Relaxed structures from a DFT study of self-trapped holes (a peroxide at charge +2) in amorphous In-Ga-Zn oxide (In:Ga:Zn = 1:1:2)

They can include metastable forms and reference structures, such as a clean host or a free molecule. Learned potentials proposed many of the starting structures, and made any amorphous part.

A periodic cell (Ga18In18O90Zn36, charge +1, net moment 1 μB), relaxed in HSE06:
162
Lattice="12.8336 0 0 0 12.8336 0 0 0 12.8336" pbc="T T T"
O 11.425 5.275 0.033
O 2.212 12.592 0.037
O 3.031 7.203 0.056
Zn 4.885 7.898 0.057
O 7.842 9.364 0.063
Zn 5.728 12.393 0.114
O 8.045 5.939 0.218
Zn 11.835 1.641 0.523
O 7.621 12.709 0.676
O 0.593 6.989 1.046
Ga 8.309 1.662 1.123
O 3.631 2.113 1.109
Zn 8.086 7.661 1.058
O 12.444 12.694 1.113
O 10.147 7.787 1.196
O 1.635 10.024 1.343
Zn 3.083 11.228 1.308
Ga 2.149 1.077 1.39
O 10.127 1.388 1.374
O 0.795 2.368 1.367
O 9.942 10.644 1.399
Zn 7.932 10.827 1.413
O 5.568 4.604 1.533
Ga 2.239 6.22 1.466
O 4.887 11.529 1.602
In 11.602 6.477 1.94
O 5.399 7.77 1.879
In 10.761 12.393 2.241
Zn 4.119 3.533 2.282
Zn 10.39 9.152 2.591
O 2.529 4.789 2.659
O 7.863 2.174 2.815
Zn 0.729 3.619 2.828
In 6.277 6.014 2.834
O 2.483 0.055 2.914
O 7.926 7.208 2.917
Zn 1.112 8.858 2.878
O 2.566 7.485 2.973
O 7.077 10.531 3.117
O 12.13 4.992 3.234
O 12.059 8.41 3.186
Ga 4.304 8.141 3.275
Ga 5.356 11.108 3.33
Zn 1.024 11.901 3.618
O 9.203 12.424 3.615
Zn 6.547 2.933 3.935
O 12.081 12.451 3.869
O 4.652 2.751 4.046
O 4.16 9.821 3.954
Zn 3.743 0.873 4.247
O 4.817 6.648 4.334
O 9.406 9.397 4.278
Ga 8.414 10.945 4.309
In 9.062 1.505 4.433
O 1.09 10.147 4.421
O 7.032 4.857 4.486
In 2.896 5.79 4.525
Ga 8.45 7.824 4.54
O 5.255 12.45 4.581
O 0.672 3.303 4.74
Zn 11.991 9.486 4.84
O 9.761 6.554 4.956
Ga 12.55 4.839 5.067
Ga 8.813 5.009 5.207
O 9.336 3.318 5.337
O 1.037 6.178 5.283
Zn 2.758 9.986 5.423
O 7.21 1.556 5.585
O 7.092 7.815 5.746
Ga 11.712 12.578 5.654
O 3.05 1.481 5.935
O 10.306 0.841 5.991
O 7.742 11.392 5.955
Ga 6.468 12.763 5.955
O 11.148 10.856 6.078
Zn 1.234 2.142 6.155
In 4.371 2.965 6.257
O 3.667 4.959 6.255
In 6.147 5.898 6.317
O 2.733 8.202 6.386
O 12.157 8.231 6.352
O 0.396 0.351 6.504
O 11.656 5.014 6.647
Zn 10.76 6.784 6.644
Ga 1.003 7.483 6.563
O 2.891 11.468 6.702
Zn 7.892 2.992 6.849
O 8.172 5.304 6.938
Zn 7.037 9.276 7.014
O 6.089 3.764 7.085
Zn 9.412 11.286 7.156
O 5.158 9.7 7.333
Zn 11.916 9.82 7.55
O 5.704 12.611 7.628
Ga 4.119 8.207 7.677
Ga 4.376 11.325 7.712
Ga 1.426 12.162 7.652
Zn 10.327 1.491 7.798
O 1.305 3.343 7.819
O 8.736 9.612 7.775
Zn 2.789 4.677 7.974
O 5.331 6.87 7.988
O 0.688 10.617 8.207
Zn 12.516 4.293 8.254
O 0.752 6.898 8.27
O 3.936 3.014 8.442
O 9.05 2.846 8.45
O 10.07 6.797 8.5
O 10.218 12.446 8.452
O 11.883 2.249 8.801
In 8.98 5.016 8.835
Zn 2.328 2.255 9.135
O 1.673 0.388 9.195
In 5.718 3.562 9.254
O 3.235 8.48 9.28
O 11.479 9.175 9.321
In 9.291 8.733 9.504
O 4.069 11.588 9.527
Ga 2.004 7.175 9.565
O 6.74 1.808 9.732
O 2.915 5.603 9.662
In 11.815 7.117 9.713
O 7.081 5.027 9.791
Zn 6.207 6.822 9.847
In 5.819 12.818 9.807
O 12.303 5.101 10.024
Zn 0.216 10.28 10.038
O 7.27 8.457 10.081
Zn 0.025 1.087 10.152
Ga 10.511 12.097 10.192
Zn 3.611 9.95 10.538
In 8.552 2.39 10.595
O 12.28 12.122 10.746
O 9.558 4.272 10.768
Zn 2.84 0.035 10.913
O 0.798 7.377 10.956
O 9.601 10.656 10.975
O 6.814 11.466 11.043
O 9.59 0.659 11.061
O 2.435 2.091 11.085
O 10.156 7.596 11.134
Zn 11.377 3.898 11.243
O 1.799 10.251 11.256
O 4.99 3.785 11.369
Ga 6.734 9.627 11.379
O 4.741 0.439 11.577
O 12.399 2.34 11.647
In 3.634 5.423 11.576
O 5.441 6.442 11.653
O 4.965 9.497 11.835
Zn 8.448 12.139 11.818
Zn 4.185 2.212 12.099
Zn 0.292 5.785 12.072
Zn 9.692 5.906 12.12
Zn 1.321 3.027 12.338
O 12.295 9.623 12.361
In 6.619 4.627 12.489
In 10.282 9.281 12.471
O 7.728 2.728 12.556
In 1.335 8.602 12.602
In 0.429 11.428 12.636
O 1.934 4.831 12.654
